Relaxed crystal structures

Li2SrCr2Se5 (P63/mmc), relaxed in r2SCAN:
{"group": "P6_3/mmc", "cell": {"a": 3.898, "c": 33.884}, "sites": [["Li", "4f", "1/3", "2/3", 0.5903], ["Sr", "2a", 0, 0, 0], ["Cr", "4e", 0, 0, 0.2041], ["Se", "2c", "1/3", "2/3", 0.25], ["Se", "4f", "1/3", "2/3", 0.0595], ["Se", "4f", "1/3", "2/3", 0.6689]]}

Li2SrCr2Se5 (P3m1), relaxed in r2SCAN:
{"group": "P3m1", "cell": {"a": 3.852, "c": 16.812}, "sites": [["Li", "1a", 0, 0, 0], ["Se", "1b", "1/3", "2/3", 0.0872], ["Cr", "1a", 0, 0, 0.1721], ["Se", "1c", "2/3", "1/3", 0.2475], ["Li", "1c", "2/3", "1/3", 0.3981], ["Se", "1a", 0, 0, 0.4773], ["Sr", "1c", "2/3", "1/3", 0.5889], ["Se", "1b", "1/3", "2/3", 0.7231], ["Cr", "1a", 0, 0, 0.805], ["Se", "1c", "2/3", "1/3", 0.8834]]}

Li2SrCr2Se5 (P2/c), relaxed in r2SCAN:
{"group": "P2/c", "cell": {"a": 6.279, "b": 42.775, "c": 6.342, "beta": 89.35}, "sites": [["Cr", "2e", 0, 0.0216, 0.25], ["Cr", "2e", 0, -0.0648, 0.25], ["Cr", "2e", 0, 0.1081, 0.25], ["Cr", "2e", 0, -0.1512, 0.25], ["Cr", "2e", 0, 0.1946, 0.25], ["Cr", "2e", 0, -0.2373, 0.25], ["Cr", "2e", 0, 0.2817, 0.25], ["Cr", "2e", 0, -0.3217, 0.25], ["Li", "2f", 0.5, 0.0216, 0.25], ["Li", "2f", 0.5, -0.0648, 0.25], ["Li", "2f", 0.5, 0.1082, 0.25], ["Li", "2f", 0.5, -0.1511, 0.25], ["Li", "2f", 0.5, 0.1951, 0.25], ["Li", "2f", 0.5, -0.2371, 0.25], ["Li", "2f", 0.5, 0.2854, 0.25], ["Li", "2f", 0.5, -0.3184, 0.25], ["Se", "4g", 0.2246, 0.0216, 0.5823], ["Se", "4g", 0.2246, 0.0648, 0.0823], ["Se", "4g", 0.2246, 0.1081, 0.5823], ["Se", "4g", 0.2249, 0.1513, 0.0822], ["Se", "4g", 0.225, 0.1945, 0.5821], ["Se", "4g", 0.2241, 0.2378, 0.0832], ["Se", "4g", 0.2202, 0.2808, 0.5796], ["Se", "4g", 0.2322, 0.3225, 0.063], ["Se", "4g", 0.2454, 0.3877, 0.5272], ["Sr", "4g", 0.2523, 0.3922, 0.0176], ["Sr", "4g", 0.249, 0.4625, 0.5092], ["Se", "4g", 0.2508, 0.4643, 0.0096]]}

Li2SrCr2Se5 (P-1), relaxed in r2SCAN:
{"group": "P-1", "cell": {"a": 7.421, "b": 7.42, "c": 27.181, "alpha": 92.71, "beta": 84.93, "gamma": 119.99}, "sites": [["Cr", "1a", 0, 0, 0], ["Cr", "1d", 0.5, 0, 0], ["Cr", "1c", 0, 0.5, 0], ["Cr", "1e", 0.5, 0.5, 0], ["Se", "2i", 0.3169, 0.6674, 0.0518], ["Se", "2i", 0.817, 0.6674, 0.0517], ["Se", "2i", 0.317, 0.1674, 0.0517], ["Se", "2i", 0.817, 0.1675, 0.0517], ["Li", "2i", 0.964, 0.0016, 0.1144], ["Li", "2i", 0.4651, 0.0056, 0.1155], ["Li", "2i", 0.9595, 0.4999, 0.1155], ["Li", "2i", 0.4654, 0.4996, 0.1154], ["Se", "2i", 0.61, 0.3358, 0.179], ["Se", "2i", 0.1108, 0.3373, 0.1785], ["Se", "2i", 0.6089, 0.8356, 0.1785], ["Se", "2i", 0.1107, 0.8352, 0.1786], ["Cr", "2i", 0.9274, 0.0038, 0.2287], ["Cr", "2i", 0.425, -0.0007, 0.2311], ["Cr", "2i", 0.9307, 0.5047, 0.2311], ["Cr", "2i", 0.4251, 0.5059, 0.2309], ["Se", "2i", 0.2434, 0.6704, 0.2832], ["Se", "2i", 0.7471, 0.6729, 0.2806], ["Se", "2i", 0.2434, 0.1718, 0.2806], ["Se", "2i", 0.7433, 0.1682, 0.2813], ["Sr", "2i", 0.8911, 0.0034, 0.3642], ["Sr", "2i", 0.5498, 0.3444, 0.3624], ["Li", "2i", 0.2005, 0.6621, 0.3865], ["Se", "2i", 0.2003, 0.996, 0.4297], ["Se", "2i", 0.8641, 0.3407, 0.4283], ["Se", "2i", 0.5189, 0.674, 0.4293], ["Sr", "2i", 0.168, 0.3328, 0.5], ["Li", "2i", 0.5273, 0.0089, 0.4483]]}

Li2SrCr2Se5 (P1), relaxed in r2SCAN:
{"group": "P1", "cell": {"a": 7.433, "b": 7.433, "c": 36.428, "alpha": 93.9, "beta": 85.12, "gamma": 120}, "sites": [["Cr", "1a", 0, 0, 0], ["Cr", "1a", 0.4964, 0.0007, 0], ["Cr", "1a", -0.0021, 0.4988, -0.0014], ["Cr", "1a", 0.4957, 0.4964, 0], ["Se", "1a", 0.3164, 0.6714, 0.0382], ["Se", "1a", 0.8187, 0.6712, 0.0382], ["Se", "1a", 0.3178, 0.1722, 0.0389], ["Se", "1a", 0.8189, 0.1737, 0.0382], ["Li", "1a", 0.9679, 0.0125, 0.0847], ["Li", "1a", 0.4699, 0.0127, 0.0847], ["Li", "1a", 0.9693, 0.5131, 0.0843], ["Li", "1a", 0.4697, 0.5144, 0.0847], ["Se", "1a", 0.6197, 0.3546, 0.1332], ["Se", "1a", 0.1196, 0.3546, 0.1332], ["Se", "1a", 0.6197, 0.8546, 0.1332], ["Se", "1a", 0.1196, 0.8545, 0.1332], ["Cr", "1a", 0.9403, 0.0277, 0.1715], ["Cr", "1a", 0.4402, 0.0277, 0.1715], ["Cr", "1a", 0.9403, 0.5276, 0.1715], ["Cr", "1a", 0.4402, 0.5275, 0.1715], ["Se", "1a", 0.2607, 0.7007, 0.2103], ["Se", "1a", 0.7606, 0.7007, 0.2103], ["Se", "1a", 0.2606, 0.2007, 0.2103], ["Se", "1a", 0.7606, 0.2007, 0.2103], ["Li", "1a", 0.9118, 0.0417, 0.2565], ["Li", "1a", 0.4121, 0.0419, 0.2565], ["Li", "1a", 0.9117, 0.5416, 0.2565], ["Li", "1a", 0.4121, 0.5418, 0.2565], ["Se", "1a", 0.5623, 0.3831, 0.3052], ["Se", "1a", 0.0624, 0.3832, 0.3051], ["Se", "1a", 0.5622, 0.8831, 0.3051], ["Se", "1a", 0.0624, 0.8831, 0.3051], ["Cr", "1a", 0.8829, 0.0561, 0.3433], ["Cr", "1a", 0.3827, 0.0559, 0.3434], ["Cr", "1a", 0.8832, 0.5563, 0.3434], ["Cr", "1a", 0.3827, 0.5563, 0.3434], ["Se", "1a", 0.2032, 0.7293, 0.3823], ["Se", "1a", 0.7033, 0.7294, 0.3821], ["Se", "1a", 0.2032, 0.2292, 0.3822], ["Se", "1a", 0.7034, 0.2292, 0.3821], ["Li", "1a", 0.8547, 0.0702, 0.4278], ["Li", "1a", 0.3565, 0.0745, 0.4287], ["Li", "1a", 0.8503, 0.5683, 0.4287], ["Li", "1a", 0.3565, 0.5682, 0.4287], ["Se", "1a", 0.5048, 0.4117, 0.4774], ["Se", "1a", 0.0058, 0.4131, 0.4769], ["Se", "1a", 0.5035, 0.9111, 0.4769], ["Se", "1a", 0.0056, 0.9109, 0.4769], ["Cr", "1a", 0.8259, 0.0845, 0.514], ["Cr", "1a", 0.323, 0.0807, 0.5159], ["Cr", "1a", 0.8294, 0.5866, 0.5159], ["Cr", "1a", 0.3235, 0.5871, 0.5159], ["Se", "1a", 0.1456, 0.758, 0.555], ["Se", "1a", 0.6487, 0.7594, 0.5531], ["Se", "1a", 0.1445, 0.2584, 0.5531], ["Se", "1a", 0.6455, 0.2553, 0.5531], ["Sr", "1a", 0.7926, 0.1014, 0.6145], ["Sr", "1a", 0.4594, 0.4343, 0.6131], ["Li", "1a", 0.1204, 0.7707, 0.6305], ["Se", "1a", 0.1104, 0.1011, 0.6632], ["Se", "1a", 0.7814, 0.4501, 0.6633], ["Se", "1a", 0.4365, 0.776, 0.6633], ["Sr", "1a", 0.4272, 0.1189, 0.7141], ["Sr", "1a", 0.7577, 0.7842, 0.7141], ["Sr", "1a", 0.0927, 0.4492, 0.7134], ["Se", "1a", 0.7506, 0.1352, 0.766], ["Se", "1a", 0.0755, 0.7838, 0.7659], ["Se", "1a", 0.3994, 0.4592, 0.766], ["Sr", "1a", 0.0589, 0.1119, 0.8162], ["Sr", "1a", 0.7029, 0.4677, 0.8162], ["Sr", "1a", 0.4134, 0.8236, 0.8162], ["Se", "1a", 0.3752, 0.1431, 0.8662], ["Se", "1a", 0.7087, 0.8094, 0.8652], ["Li", "1a", 0.5151, 0.4787, 0.9161], ["Li", "1a", 0.5291, 0.9952, 0.9161], ["Li", "1a", 1.0317, 0.9812, 0.9161], ["Se", "1a", 0.6783, 0.3274, 0.9608], ["Se", "1a", 0.1756, 0.3255, 0.9608], ["Se", "1a", 0.6764, 0.8262, 0.9629], ["Se", "1a", 0.1775, 0.8247, 0.9608]]}

Li2SrCr2Se5 (C2/m), relaxed in r2SCAN:
{"group": "C2/m", "cell": {"a": 6.647, "b": 19.286, "c": 6.905, "beta": 108.39}, "sites": [["Li", "2a", 0, 0, 0], ["Cr", "4g", 0, 0.1991, 0], ["Cr", "4g", 0, 0.3974, 0], ["Sr", "4h", 0, 0.1017, 0.5], ["Li", "4h", 0, 0.3096, 0.5], ["Li", "2d", 0, 0.5, 0.5], ["Se", "4i", 0.7036, 0, 0.2201], ["Se", "8j", 0.2545, 0.1079, 0.2164], ["Se", "8j", 0.7309, 0.203, 0.2055]]}

Li2SrCr2Se5 (P1), relaxed in r2SCAN:
{"group": "P1", "cell": {"a": 7.444, "b": 7.441, "c": 26.903, "alpha": 92.92, "beta": 85.01, "gamma": 120.07}, "sites": [["Cr", "1a", 0, 0, 0], ["Cr", "1a", 0.5004, 0.0002, -0.0001], ["Cr", "1a", -0.0001, 0.4997, -0.0001], ["Cr", "1a", 0.5003, 0.4999, -0.0002], ["Se", "1a", 0.3181, 0.6683, 0.052], ["Se", "1a", 0.8179, 0.6681, 0.0519], ["Se", "1a", 0.3182, 0.1685, 0.052], ["Se", "1a", 0.818, 0.1684, 0.0522], ["Li", "1a", 0.9675, 0.0022, 0.1158], ["Li", "1a", 0.463, 0.0041, 0.1164], ["Li", "1a", 0.9656, 0.5063, 0.1164], ["Li", "1a", 0.4666, 0.5031, 0.1157], ["Se", "1a", 0.6138, 0.3405, 0.1807], ["Se", "1a", 0.1146, 0.341, 0.1802], ["Se", "1a", 0.6122, 0.8388, 0.1801], ["Se", "1a", 0.1129, 0.838, 0.1801], ["Cr", "1a", 0.9299, 0.0079, 0.2314], ["Cr", "1a", 0.4314, 0.0073, 0.2329], ["Cr", "1a", 0.9317, 0.5068, 0.2335], ["Cr", "1a", 0.4324, 0.5103, 0.2322], ["Se", "1a", 0.2494, 0.6732, 0.2859], ["Se", "1a", 0.7526, 0.6803, 0.285], ["Se", "1a", 0.246, 0.1801, 0.2822], ["Se", "1a", 0.7492, 0.1713, 0.2835], ["Sr", "1a", 0.545, 0.3308, 0.3643], ["Li", "1a", 0.1943, 0.6248, 0.3902], ["Li", "1a", 0.821, -0.0125, 0.392], ["Li", "1a", 0.0848, 0.8584, 0.3308], ["Se", "1a", 0.1593, 0.9666, 0.4223], ["Se", "1a", 0.8462, 0.3175, 0.4308], ["Se", "1a", 0.5047, 0.6546, 0.4305], ["Sr", "1a", 0.1532, 0.3142, 0.4977], ["Sr", "1a", 0.817, 0.6512, 0.498], ["Sr", "1a", 0.4795, -0.0169, 0.4977], ["Se", "1a", 0.7948, -0.0077, 0.5674], ["Se", "1a", 0.1223, 0.6441, 0.5675], ["Se", "1a", 0.4695, 0.3188, 0.5678], ["Li", "1a", 0.7838, 0.3198, 0.6097], ["Sr", "1a", 0.1086, -0.0135, 0.6324], ["Sr", "1a", 0.4422, 0.6546, 0.6339], ["Se", "1a", 0.7516, 0.3235, 0.7141], ["Se", "1a", 0.2485, 0.3221, 0.7165], ["Se", "1a", 0.7522, 0.8227, 0.7166], ["Se", "1a", 0.2517, 0.8259, 0.7166], ["Cr", "1a", 0.0686, -0.008, 0.7691], ["Cr", "1a", 0.5716, -0.004, 0.7667], ["Cr", "1a", 0.0652, 0.4901, 0.7667], ["Cr", "1a", 0.571, 0.4896, 0.7667], ["Se", "1a", 0.3871, 0.6603, 0.8192], ["Se", "1a", 0.8862, 0.6591, 0.8197], ["Se", "1a", 0.3882, 0.1609, 0.8197], ["Se", "1a", 0.8864, 0.1611, 0.8197], ["Li", "1a", 0.0344, -0.0041, 0.8844], ["Li", "1a", 0.5325, -0.0082, 0.8833], ["Li", "1a", 0.0389, 0.4981, 0.8833], ["Li", "1a", 0.5326, 0.498, 0.8833], ["Se", "1a", 0.6823, 0.3314, 0.9477], ["Se", "1a", 0.1821, 0.3314, 0.9478], ["Se", "1a", 0.6823, 0.8317, 0.9479], ["Se", "1a", 0.1822, 0.8315, 0.9479]]}

Li2SrCr2Se5 (P3), relaxed in r2SCAN:
{"group": "P3", "cell": {"a": 7.462, "c": 26.734}, "sites": [["Cr", "1a", 0, 0, 0], ["Cr", "3d", 0.4988, 0.0006, -0.0005], ["Se", "1b", "1/3", "2/3", 0.0507], ["Se", "3d", 0.8317, 0.167, 0.0511], ["Li", "1a", 0, 0, 0.1204], ["Li", "3d", 0.5, 0.0001, 0.1198], ["Se", "1c", "2/3", "1/3", 0.1793], ["Se", "3d", 0.1661, 0.834, 0.18], ["Cr", "1a", 0, 0, 0.2344], ["Cr", "3d", 0.5015, 0.003, 0.2324], ["Se", "1b", "1/3", "2/3", 0.2839], ["Se", "3d", 0.8325, 0.1676, 0.2842], ["Li", "3d", 0.4978, -0.0028, 0.3469], ["Se", "1c", "2/3", "1/3", 0.4148], ["Se", "3d", 0.166, 0.829, 0.4139], ["Cr", "1a", 0, 0, 0.463], ["Cr", "3d", 0.4921, -0.003, 0.4653], ["Se", "1b", "1/3", "2/3", 0.5233], ["Se", "3d", 0.8149, 0.1454, 0.5161], ["Sr", "3d", 0.0206, 0.357, 0.6065], ["Se", "1a", 0, 0, 0.6689], ["Se", "1b", "1/3", "2/3", 0.6787], ["Se", "1c", "2/3", "1/3", 0.67], ["Sr", "3d", 0.6764, 0.0009, 0.7456], ["Se", "3d", 0.3477, 0.0026, 0.8114], ["Li", "1c", "2/3", "1/3", 0.8364], ["Li", "1b", "1/3", "2/3", 0.8554], ["Li", "3d", 0.8591, 0.1645, 0.8941], ["Se", "1c", "2/3", "1/3", 0.9428], ["Se", "3d", 0.163, 0.8261, 0.9478]]}

Li2SrCr2Se5 (P21/m), relaxed in r2SCAN:
{"group": "P2_1/m", "cell": {"a": 13.283, "b": 3.821, "c": 16.626, "beta": 95.74}, "sites": [["Li", "2e", 0.0016, 0.25, 0.0656], ["Li", "2e", 0.402, 0.25, 0.5324], ["Li", "2e", 0.7402, 0.25, 0.8233], ["Li", "2e", 0.9802, 0.25, 0.8044], ["Sr", "2e", 0.1976, 0.25, 0.6921], ["Sr", "2e", 0.2203, 0.25, 0.953], ["Cr", "2e", 0.2883, 0.25, 0.3566], ["Cr", "2e", 0.4886, 0.25, 0.7123], ["Cr", "2e", 0.501, 0.25, 0.096], ["Cr", "2e", 0.9092, 0.25, 0.554], ["Se", "2e", 0.2097, 0.25, 0.4857], ["Se", "2e", 0.3956, 0.25, 0.2229], ["Se", "2e", 0.3952, 0.25, 0.8367], ["Se", "2e", 0.592, 0.25, 0.5927], ["Se", "2e", 0.6029, 0.25, 0.9753], ["Se", "2e", 0.6244, 0.25, 0.3505], ["Se", "2e", 0.8321, 0.25, 0.6914], ["Se", "2e", 0.8831, 0.25, 0.9339], ["Se", "2e", 0.8856, 0.25, 0.1792], ["Se", "2e", 0.9623, 0.25, 0.4113]]}
